Relaxed structures from a DFT study of F at the asymmetric 52.2° grain boundary (3 -4 0)/(2 -11 10) (Σ75) in fcc Cu

They can include metastable forms and reference structures, such as a clean host or a free molecule. Learned potentials proposed many of the starting structures, and made any amorphous part.

A form of the boundary (255 Cu and 8 F atoms), relaxed in r2SCAN:
263
Lattice="9.1162 0 -0.0088 2.1037 10.5187 0.0007 4.7468 2.3687 31.5783" pbc="T T T"
Cu 0 0 0
Cu 9.811 3.493 0.004
Cu 7.355 3.99 0.341
Cu 6.657 0.488 0.357
Cu 8.074 7.517 0.351
Cu 4.197 0.972 0.719
Cu 4.904 4.488 0.712
Cu 5.618 8.004 0.708
Cu 1.743 1.457 1.09
Cu 2.456 4.978 1.094
Cu 3.158 8.496 1.067
Cu 8.404 1.947 1.441
Cu 9.116 5.475 1.39
Cu 9.819 8.987 1.427
Cu 5.938 2.438 1.793
Cu 6.67 5.977 1.778
Cu 7.363 9.471 1.791
Cu 3.491 2.935 2.138
Cu 4.212 6.475 2.148
Cu 4.899 9.948 2.159
Cu 1.053 3.415 2.511
Cu 1.756 6.962 2.478
Cu 2.443 10.437 2.525
Cu 7.693 3.914 2.805
Cu 7 0.408 2.875
Cu 8.427 7.459 2.863
Cu 4.53 0.874 3.23
Cu 5.255 4.442 3.181
Cu 5.97 7.945 3.213
Cu 2.087 1.364 3.606
Cu 2.818 4.935 3.597
Cu 3.489 8.43 3.591
Cu 9.458 5.399 3.828
Cu 8.757 1.863 3.943
Cu 10.153 8.919 3.967
Cu 6.272 2.347 4.278
Cu 7.041 5.93 4.269
Cu 7.707 9.402 4.324
Cu 3.84 2.876 4.572
Cu 4.587 6.447 4.657
Cu 5.211 9.835 4.71
Cu 1.447 3.34 5.028
Cu 2.061 6.897 4.957
Cu 2.764 10.347 5.093
Cu 8.029 3.848 5.235
Cu 8.764 7.406 5.433
Cu 9.414 10.853 5.432
Cu 5.625 4.41 5.608
Cu 6.334 7.869 5.724
Cu 4.837 0.781 5.778
Cu 2.452 1.276 6.1
Cu 3.277 5.011 6.123
Cu 9.72 5.263 6.183
Cu 3.716 8.245 6.157
Cu 9.081 1.82 6.375
Cu 10.414 8.858 6.608
Cu 6.586 2.405 6.702
Cu 7.35 5.804 6.786
Cu 4.18 2.82 6.909
Cu 7.93 9.39 6.935
Cu 5.42 9.602 7.256
Cu 11.097 6.654 7.411
Cu 1.979 3.649 7.588
Cu 5.217 6.859 7.611
Cu 12.176 10.238 7.632
F 8.358 3.073 7.893
Cu 9.752 10.78 7.932
Cu 5.603 4.474 8.013
Cu 8.818 7.405 8.044
F 10.546 1.66 8.18
Cu 9.21 5.019 8.498
F 6.278 1.58 8.622
Cu 3.375 8.086 8.665
Cu 3.519 5.455 8.833
Cu 6.45 11.106 8.842
Cu 6.776 8.514 8.997
Cu 3.903 3.087 9.211
Cu 7.059 6.037 9.275
Cu 10.271 8.908 9.408
Cu 7.382 3.567 9.58
F 8.528 1.069 9.66
Cu 10.615 6.525 9.81
Cu 4.739 9.618 9.922
Cu 10.923 4.067 10.049
Cu 2.243 1.559 10.066
Cu 4.997 7.049 10.189
Cu 5.342 4.583 10.485
Cu 8.152 10.014 10.492
Cu 5.665 2.057 10.627
Cu 8.497 7.556 10.625
Cu 8.817 5.071 10.927
Cu 9.197 2.579 11.04
Cu 11.718 10.503 11
Cu 12.036 8.084 11.11
Cu 3.252 5.596 11.38
Cu 6.062 11.077 11.484
Cu 3.568 3.084 11.59
Cu 6.397 8.578 11.566
Cu 6.742 6.114 11.816
Cu 7.085 3.586 12.012
Cu 9.909 9.088 12.017
Cu 7.429 1.06 12.063
Cu 10.248 6.605 12.275
Cu 10.943 1.58 12.514
Cu 10.572 4.098 12.482
Cu 4.312 9.61 12.524
Cu 4.653 7.121 12.727
Cu 4.985 4.624 12.959
Cu 7.796 10.117 13.02
Cu 5.342 2.108 13.056
Cu 8.154 7.628 13.171
Cu 8.478 5.137 13.408
Cu 8.831 2.613 13.519
Cu 11.308 10.629 13.518
Cu 11.663 8.139 13.628
Cu 11.994 5.64 13.853
Cu 3.224 3.14 14.036
Cu 5.694 11.156 14.028
Cu 6.052 8.663 14.103
Cu 6.389 6.157 14.317
Cu 7.095 1.145 14.547
Cu 6.736 3.659 14.503
Cu 9.557 9.165 14.562
Cu 9.896 6.671 14.766
Cu 10.594 1.664 15.026
Cu 10.231 4.168 14.961
Cu 13.067 9.683 15.047
Cu 4.292 7.185 15.224
Cu 4.628 4.686 15.446
Cu 4.982 2.184 15.538
Cu 7.451 10.201 15.548
Cu 7.798 7.698 15.672
Cu 8.138 5.198 15.901
Cu 8.485 2.695 16.025
Cu 10.954 10.711 16.035
Cu 11.308 8.21 16.128
Cu 11.644 5.711 16.349
Cu 11.986 3.212 16.518
Cu 5.342 11.231 16.548
Cu 5.705 8.727 16.612
Cu 6.04 6.225 16.807
Cu 6.379 3.73 17.011
Cu 8.842 11.751 17.026
Cu 9.2 9.237 17.071
Cu 9.547 6.738 17.256
Cu 10.243 1.74 17.545
Cu 9.884 4.232 17.471
Cu 12.713 9.755 17.537
Cu 3.942 7.256 17.72
Cu 4.273 4.756 17.945
Cu 4.629 2.267 18.055
Cu 7.105 10.282 18.054
Cu 7.459 7.759 18.165
Cu 7.782 5.267 18.402
Cu 10.594 10.788 18.517
Cu 8.14 2.778 18.554
Cu 10.951 8.271 18.614
Cu 11.283 5.774 18.847
Cu 11.624 3.285 19.05
Cu 5.364 8.798 19.092
Cu 4.993 11.315 19.06
Cu 5.688 6.29 19.298
Cu 8.508 11.836 19.511
Cu 6.027 3.808 19.556
Cu 8.851 9.31 19.562
Cu 9.194 6.782 19.757
Cu 9.54 4.317 20.007
Cu 12.369 9.812 19.983
Cu 9.874 1.818 20.089
Cu 12.684 7.3 20.193
Cu 3.901 4.812 20.464
Cu 6.739 10.316 20.533
Cu 4.219 2.392 20.573
Cu 7.119 7.825 20.647
Cu 7.439 5.34 20.949
Cu 10.271 10.838 20.947
Cu 7.785 2.881 21.081
Cu 10.594 8.313 21.089
Cu 10.939 5.847 21.385
Cu 5.013 8.828 21.525
Cu 13.693 11.336 21.507
Cu 11.197 3.277 21.651
Cu 5.321 6.371 21.763
F 7.408 11.827 21.914
Cu 8.554 9.328 21.994
Cu 5.665 3.987 22.166
Cu 8.877 6.859 22.299
Cu 12.033 9.808 22.363
Cu 9.161 4.381 22.577
Cu 9.486 1.79 22.731
Cu 12.417 7.44 22.741
Cu 12.561 4.81 22.908
F 9.659 11.315 22.952
Cu 6.726 7.877 23.075
F 14.507 11.236 23.385
Cu 7.118 5.491 23.529
Cu 6.184 2.116 23.642
Cu 10.333 8.422 23.561
F 7.579 9.823 23.68
Cu 12.877 2.658 23.933
Cu 10.719 6.037 23.963
Cu 13.957 9.246 23.986
Cu 4.839 6.242 24.163
Cu 10.516 3.294 24.318
Cu 8.006 3.505 24.639
Cu 11.756 10.076 24.665
Cu 8.587 7.091 24.788
Cu 9.35 10.491 24.872
Cu 5.522 4.037 24.966
Cu 6.856 11.075 25.199
Cu 12.22 4.651 25.416
Cu 6.216 7.633 25.391
Cu 12.659 7.885 25.451
Cu 13.484 11.619 25.473
Cu 9.603 5.027 25.85
Cu 11.099 12.114 25.796
Cu 10.312 8.486 25.966
Cu 6.522 2.043 26.141
Cu 7.173 5.49 26.141
Cu 7.907 9.048 26.339
Cu 13.172 2.549 26.481
Cu 14.49 9.555 26.545
Cu 13.876 5.998 26.617
Cu 10.725 3.061 26.864
Cu 11.349 6.448 26.916
Cu 12.097 10.019 27.002
Cu 8.23 3.494 27.249
Cu 8.895 6.965 27.305
Cu 9.664 10.548 27.296
Cu 5.783 3.976 27.607
Cu 7.179 11.032 27.63
Cu 6.478 7.496 27.746
Cu 12.447 4.465 27.982
Cu 13.118 7.96 27.976
Cu 13.849 11.532 27.967
Cu 11.406 12.022 28.343
Cu 9.967 4.95 28.361
Cu 10.681 8.454 28.393
Cu 7.509 5.436 28.71
Cu 8.936 12.488 28.699
Cu 8.243 8.981 28.768
Cu 13.493 2.458 29.049
Cu 14.181 5.933 29.096
Cu 14.884 9.48 29.062
Cu 11.038 2.947 29.415
Cu 11.724 6.42 29.425
Cu 12.445 9.961 29.435
Cu 8.573 3.425 29.783
Cu 9.267 6.918 29.796
Cu 9.998 10.458 29.781
Cu 6.117 3.908 30.146
Cu 7.532 10.948 30.133
Cu 6.82 7.421 30.183
Cu 12.778 4.4 30.507
Cu 13.481 7.917 30.48
Cu 14.193 11.439 30.484
Cu 10.318 4.891 30.866
Cu 11.032 8.408 30.861
Cu 11.739 11.924 30.855
Cu 7.862 5.379 31.222
Cu 8.581 8.905 31.232
Cu 9.279 12.407 31.216
Cu 15.242 9.403 31.561

The guest in the perfect crystal (144 Cu and 1 F atoms), relaxed in r2SCAN:
145
Lattice="13.1378 0 0 0.2433 13.1355 0 6.0823 -6.6827 9.5367" pbc="T T T"
Cu 0.244 13.124 0.001
Cu 8.524 11.769 0.136
Cu 10.954 12.445 0.07
Cu 6.082 11.101 0.2
Cu 1.215 9.702 0.336
Cu 3.65 10.402 0.269
Cu 11.923 9.026 0.408
Cu 7.07 7.698 0.534
Cu 9.484 8.362 0.461
Cu 4.657 7.083 0.645
Cu 2.183 6.324 0.683
Cu 10.437 4.924 0.794
Cu 12.823 5.668 0.774
Cu 5.621 3.546 0.943
Cu 8.035 4.231 0.863
Cu 11.425 1.473 1.128
Cu 13.846 2.152 1.073
Cu 9.004 0.798 1.193
Cu 4.131 -0.56 1.332
Cu 6.587 0.111 1.265
Cu 3.216 2.678 1.32
Cu 1.935 11.863 1.4
Cu 10.221 10.521 1.523
Cu 12.649 11.193 1.462
Cu 7.782 9.856 1.587
Cu 2.915 8.49 1.742
Cu 5.358 9.194 1.678
Cu 13.614 7.797 1.81
Cu 8.742 6.412 1.909
Cu 11.162 7.112 1.861
Cu 6.319 5.735 1.981
Cu 14.588 4.363 2.146
Cu 3.901 5.059 2.084
Cu 9.74 2.979 2.24
Cu 12.17 3.671 2.168
Cu 7.321 2.29 2.32
Cu 4.937 1.558 2.448
Cu 13.127 0.221 2.528
Cu 2.403 0.84 2.518
Cu 10.707 -0.446 2.583
Cu 5.836 -1.791 2.724
Cu 8.281 -1.125 2.654
Cu 3.644 10.654 2.798
Cu 11.911 9.273 2.929
Cu 14.345 9.952 2.865
Cu 7.049 7.91 3.048
Cu 9.474 8.589 2.95
Cu 4.625 7.238 3.135
Cu 15.328 6.539 3.187
Cu 10.463 5.155 3.289
Cu 12.893 5.854 3.25
Cu 5.596 3.784 3.444
Cu 8.024 4.467 3.362
Cu 11.443 1.741 3.626
Cu 13.878 2.416 3.57
Cu 3.17 3.111 3.618
Cu 9.013 1.047 3.704
Cu 6.595 0.349 3.797
Cu 14.827 -1.03 3.942
Cu 4.136 -0.332 3.871
Cu 9.974 -2.367 4.03
Cu 12.401 -1.697 3.989
Cu 7.774 10.088 4.093
Cu 5.35 9.406 4.189
Cu 13.622 8.022 4.319
Cu 16.054 8.715 4.251
Cu 8.757 6.63 4.404
Cu 11.193 7.321 4.352
Cu 6.329 5.963 4.499
Cu 14.608 4.606 4.647
Cu 3.904 5.295 4.59
Cu 9.733 3.225 4.745
Cu 12.176 3.915 4.676
Cu 7.295 2.532 4.824
Cu 4.871 1.844 4.928
Cu 13.134 0.494 5.035
Cu 15.56 1.166 4.996
Cu 10.711 -0.182 5.084
Cu 5.832 -1.562 5.234
Cu 8.279 -0.882 5.176
Cu 16.539 -2.255 5.319
Cu 11.671 -3.632 5.443
Cu 14.102 -2.944 5.385
Cu 9.486 8.813 5.391
Cu 4.633 7.465 5.638
Cu 7.063 8.139 5.563
Cu 12.922 6.071 5.746
Cu 15.342 6.779 5.699
Cu 10.47 5.375 5.798
Cu 8.02 4.68 5.871
Cu 5.594 4.022 5.959
Cu 11.447 2.018 6.132
Cu 13.874 2.684 6.084
Cu 16.309 3.352 6.062
Cu 9 1.312 6.207
Cu 6.567 0.615 6.292
Cu 14.823 -0.759 6.438
Cu 17.246 -0.065 6.361
Cu 9.984 -2.118 6.535
Cu 12.402 -1.436 6.501
Cu 7.53 -2.812 6.603
Cu 5.111 -3.498 6.702
Cu 15.821 -4.188 6.765
Cu 11.264 7.508 6.839
Cu 13.646 8.255 6.826
Cu 8.731 6.792 6.899
Cu 6.317 6.187 7.014
Cu 17.036 5.525 7.095
Cu 12.171 4.173 7.209
Cu 14.612 4.845 7.157
Cu 9.733 3.471 7.278
Cu 18.008 2.098 7.433
Cu 7.299 2.773 7.351
Cu 13.155 0.77 7.542
Cu 15.568 1.433 7.49
Cu 10.74 0.144 7.555
Cu 9.302 -4.312 7.728
Cu 5.767 -1.274 7.704
Cu 8.268 -0.61 7.674
Cu 16.518 -2.003 7.816
Cu 11.704 -3.383 7.94
Cu 14.118 -2.698 7.885
Cu 17.508 -5.452 8.146
Cu 6.791 -4.775 8.07
Cu 15.33 7.01 8.217
Cu 10.459 5.644 8.336
Cu 12.913 6.32 8.279
Cu 8.021 4.934 8.409
Cu 5.597 4.268 8.48
Cu 13.873 2.933 8.604
Cu 16.308 3.597 8.554
Cu 9.01 1.544 8.744
Cu 11.449 2.265 8.673
Cu 6.569 0.849 8.817
Cu 14.859 -0.494 8.94
Cu 17.253 0.189 8.878
Cu 12.508 -1.156 9.005
Cu 7.189 -2.456 9.138
Cu 10.214 -1.577 9.051
Cu 18.142 -3.289 9.209
F 9.016 -3.082 9.185
Cu 13.374 -4.634 9.342
Cu 15.784 -3.957 9.274
Cu 10.968 -5.341 9.409
Cu 8.508 -6.038 9.474

The guest in the perfect crystal (144 Cu and 1 F atoms), relaxed in r2SCAN:
145
Lattice="13.1378 0 0 0.2433 13.1355 0 6.0823 -6.6827 9.5367" pbc="T T T"
Cu 13.365 13.11 0
Cu 8.519 11.76 0.131
Cu 10.94 12.431 0.067
Cu 6.094 11.08 0.197
Cu 1.21 9.696 0.334
Cu 3.648 10.407 0.261
Cu 11.918 9.015 0.402
Cu 7.054 7.673 0.525
Cu 9.483 8.344 0.463
Cu 4.632 7.003 0.595
Cu 2.208 6.348 0.692
Cu 10.444 4.929 0.792
Cu 12.856 5.637 0.756
Cu 5.645 3.57 0.919
Cu 8.033 4.244 0.856
Cu 11.383 1.477 1.119
Cu 8.995 0.802 1.187
Cu 3.342 2.942 1.176
Cu 6.584 0.117 1.256
Cu 13.685 2.143 1.254
Cu 4.171 -0.585 1.353
Cu 1.925 11.844 1.425
Cu 10.216 10.51 1.521
Cu 12.639 11.179 1.463
Cu 7.787 9.837 1.583
Cu 2.923 8.489 1.734
Cu 5.352 9.167 1.651
Cu 13.617 7.789 1.806
Cu 8.751 6.417 1.913
Cu 11.179 7.102 1.861
Cu 6.328 5.741 1.981
Cu 14.594 4.378 2.139
Cu 3.906 5.101 2.077
Cu 9.723 2.99 2.243
Cu 12.13 3.71 2.202
Cu 7.307 2.299 2.312
Cu 4.9 1.586 2.407
Cu 13.123 0.196 2.545
Cu 2.435 0.918 2.469
Cu 8.276 -1.128 2.641
Cu 10.699 -0.451 2.579
Cu 5.848 -1.81 2.717
Cu 3.648 10.64 2.793
Cu 11.912 9.267 2.927
Cu 14.345 9.948 2.868
Cu 7.051 7.909 3.031
Cu 9.482 8.585 2.968
Cu 4.624 7.242 3.123
Cu 15.325 6.554 3.2
Cu 10.449 5.169 3.307
Cu 12.89 5.86 3.26
Cu 5.591 3.79 3.434
Cu 8.021 4.476 3.363
Cu 11.441 1.741 3.628
Cu 13.874 2.432 3.628
Cu 3.16 3.114 3.565
Cu 9.011 1.054 3.692
Cu 6.58 0.362 3.77
Cu 14.837 -1.011 3.926
Cu 4.136 -0.325 3.851
Cu 9.973 -2.37 4.031
Cu 12.399 -1.699 3.987
Cu 7.783 10.088 4.09
Cu 5.347 9.405 4.167
Cu 13.619 8.027 4.323
Cu 16.055 8.717 4.255
Cu 8.753 6.642 4.419
Cu 11.189 7.334 4.368
Cu 6.32 5.962 4.487
Cu 3.897 5.294 4.584
Cu 9.736 3.228 4.748
Cu 12.166 3.921 4.703
Cu 14.601 4.614 4.652
Cu 7.3 2.539 4.815
Cu 4.87 1.851 4.904
Cu 13.139 0.489 5.04
Cu 15.572 1.167 4.981
Cu 8.275 -0.869 5.145
Cu 10.713 -0.181 5.084
Cu 5.838 -1.556 5.22
Cu 16.531 -2.242 5.3
Cu 11.67 -3.621 5.442
Cu 14.101 -2.934 5.379
Cu 9.481 8.823 5.443
Cu 7.057 8.142 5.506
Cu 4.626 7.465 5.637
Cu 15.334 6.78 5.708
Cu 10.465 5.396 5.811
Cu 12.906 6.086 5.764
Cu 5.593 4.014 5.948
Cu 8.03 4.701 5.871
Cu 16.304 3.346 6.04
Cu 11.443 1.989 6.143
Cu 13.873 2.671 6.103
Cu 9.009 1.308 6.203
Cu 6.569 0.615 6.278
Cu 14.835 -0.753 6.43
Cu 17.264 -0.07 6.354
Cu 9.989 -2.076 6.525
Cu 12.412 -1.429 6.492
Cu 7.539 -2.798 6.602
Cu 5.074 -3.466 6.663
Cu 15.805 -4.179 6.759
Cu 13.632 8.266 6.828
Cu 8.761 6.878 6.932
Cu 11.225 7.546 6.869
Cu 6.311 6.155 6.994
Cu 17.027 5.515 7.09
Cu 12.176 4.154 7.21
Cu 14.604 4.838 7.158
Cu 7.294 2.767 7.337
Cu 9.738 3.466 7.265
Cu 18.003 2.088 7.419
Cu 13.139 0.746 7.549
Cu 15.568 1.418 7.488
Cu 8.292 -0.588 7.646
Cu 10.716 0.076 7.608
Cu 5.803 -1.295 7.718
Cu 9.427 -4.023 7.818
Cu 16.527 -1.997 7.815
Cu 6.633 -4.822 7.895
Cu 14.116 -2.682 7.884
Cu 11.728 -3.357 7.952
Cu 17.467 -5.45 8.151
Cu 15.322 7.011 8.215
Cu 10.499 5.618 8.315
Cu 12.911 6.326 8.279
Cu 8.009 4.908 8.379
Cu 16.301 3.582 8.546
Cu 18.723 4.252 8.476
Cu 13.872 2.911 8.608
Cu 9.007 1.56 8.737
Cu 11.437 2.241 8.668
Cu 6.57 0.849 8.81
Cu 14.836 -0.505 8.94
Cu 17.261 0.175 8.874
Cu 12.415 -1.176 9.003
Cu 7.476 -2.305 9.116
Cu 9.99 -1.855 9.071
Cu 18.228 -3.244 9.203
Cu 13.393 -4.628 9.337
F 8.028 -4.282 9.304
Cu 15.801 -3.934 9.27
Cu 10.966 -5.318 9.405
Cu 8.581 -6.258 9.491

The guest in the perfect crystal (143 Cu and 1 F atoms), relaxed in r2SCAN:
144
Lattice="13.1378 0 0 0.2433 13.1355 0 6.0823 -6.6827 9.5367" pbc="T T T"
Cu 8.507 11.763 0.135
Cu 10.944 12.448 0.069
Cu 6.08 11.078 0.2
Cu 1.211 9.716 0.333
Cu 3.645 10.395 0.267
Cu 11.923 9.031 0.399
Cu 7.055 7.657 0.531
Cu 9.49 8.347 0.465
Cu 4.621 6.97 0.601
Cu 12.894 5.605 0.731
Cu 2.19 6.285 0.664
Cu 10.459 4.923 0.796
Cu 5.597 3.546 0.931
Cu 8.03 4.232 0.862
Cu 3.165 2.857 0.997
Cu 11.409 1.5 1.138
Cu 13.874 2.217 1.094
Cu 9.002 0.803 1.194
Cu 4.138 -0.567 1.333
Cu 6.571 0.12 1.263
Cu 1.958 11.866 1.408
Cu 10.22 10.523 1.525
Cu 12.649 11.198 1.461
Cu 7.786 9.834 1.591
Cu 2.918 8.46 1.724
Cu 5.352 9.146 1.657
Cu 13.625 7.776 1.791
Cu 8.759 6.412 1.918
Cu 11.192 7.095 1.855
Cu 6.327 5.722 1.985
Cu 14.6 4.358 2.125
Cu 3.894 5.036 2.055
Cu 12.159 3.668 2.185
Cu 7.301 2.298 2.321
Cu 9.724 2.989 2.256
Cu 4.871 1.613 2.389
Cu 13.134 0.235 2.547
Cu 2.439 0.923 2.459
Cu 10.708 -0.442 2.578
Cu 5.839 -1.813 2.719
Cu 8.271 -1.126 2.655
Cu 14.35 9.954 2.848
Cu 3.655 10.632 2.791
Cu 11.916 9.263 2.92
Cu 7.055 7.901 3.047
Cu 9.489 8.587 2.981
Cu 4.622 7.213 3.118
Cu 12.892 5.843 3.248
Cu 15.325 6.528 3.181
Cu 10.462 5.16 3.311
Cu 5.596 3.789 3.447
Cu 8.028 4.476 3.38
Cu 3.166 3.103 3.515
Cu 11.433 1.733 3.64
Cu 13.87 2.414 3.582
Cu 8.999 1.049 3.712
Cu 4.142 -0.32 3.849
Cu 6.569 0.366 3.779
Cu 14.842 -1.005 3.906
Cu 9.973 -2.375 4.043
Cu 12.404 -1.692 3.972
Cu 7.785 10.074 4.108
Cu 16.055 8.703 4.24
Cu 5.353 9.39 4.177
Cu 13.623 8.023 4.305
Cu 8.762 6.651 4.432
Cu 11.191 7.334 4.374
Cu 6.326 5.963 4.494
Cu 14.596 4.594 4.639
Cu 3.89 5.281 4.572
Cu 12.166 3.906 4.701
Cu 7.299 2.546 4.839
Cu 9.732 3.226 4.768
Cu 4.867 1.858 4.905
Cu 13.135 0.487 5.045
Cu 15.573 1.171 4.974
Cu 10.7 -0.2 5.103
Cu 5.84 -1.569 5.236
Cu 8.27 -0.884 5.169
Cu 16.542 -2.253 5.299
Cu 11.679 -3.622 5.432
Cu 14.109 -2.936 5.363
Cu 9.49 8.827 5.497
Cu 4.621 7.457 5.635
Cu 7.056 8.136 5.561
Cu 15.325 6.771 5.696
Cu 10.466 5.399 5.825
Cu 12.895 6.086 5.761
Cu 8.031 4.719 5.897
Cu 16.298 3.348 6.028
Cu 5.593 4.034 5.967
Cu 13.867 2.663 6.095
Cu 8.999 1.294 6.228
Cu 11.434 1.974 6.158
Cu 6.57 0.611 6.295
Cu 14.838 -0.759 6.424
Cu 4.137 -0.08 6.36
Cu 12.406 -1.447 6.491
Cu 7.545 -2.813 6.62
Cu 9.974 -2.133 6.559
Cu 5.104 -3.5 6.692
Cu 15.805 -4.18 6.751
Cu 13.626 8.263 6.823
Cu 8.762 6.889 6.949
Cu 11.195 7.577 6.886
Cu 6.322 6.199 6.998
Cu 17.033 5.525 7.095
Cu 12.163 4.153 7.218
Cu 14.596 4.838 7.153
Cu 9.737 3.46 7.281
Cu 18 2.093 7.417
Cu 7.295 2.785 7.357
Cu 15.571 1.417 7.488
Cu 10.703 0.043 7.62
Cu 13.135 0.731 7.555
Cu 5.839 -1.322 7.75
Cu 8.272 -0.641 7.685
Cu 16.54 -2.003 7.815
Cu 11.678 -3.381 7.948
Cu 14.109 -2.694 7.883
Cu 6.816 -4.717 8.041
Cu 9.247 -4.07 8.015
Cu 17.492 -5.428 8.133
Cu 15.327 7.012 8.214
Cu 10.463 5.641 8.341
Cu 12.896 6.329 8.279
Cu 8.039 4.939 8.402
Cu 16.304 3.596 8.545
Cu 18.732 4.276 8.48
Cu 13.869 2.907 8.61
Cu 9 1.533 8.746
Cu 11.433 2.221 8.677
Cu 6.57 0.849 8.812
Cu 14.84 -0.515 8.94
Cu 17.275 0.171 8.877
Cu 12.407 -1.204 9.009
Cu 7.54 -2.574 9.141
Cu 9.975 -1.892 9.076
Cu 18.24 -3.251 9.206
Cu 13.382 -4.629 9.34
Cu 15.816 -3.942 9.272
Cu 10.958 -5.314 9.406
F 6.316 -6.349 9.531
Cu 8.567 -6.004 9.471
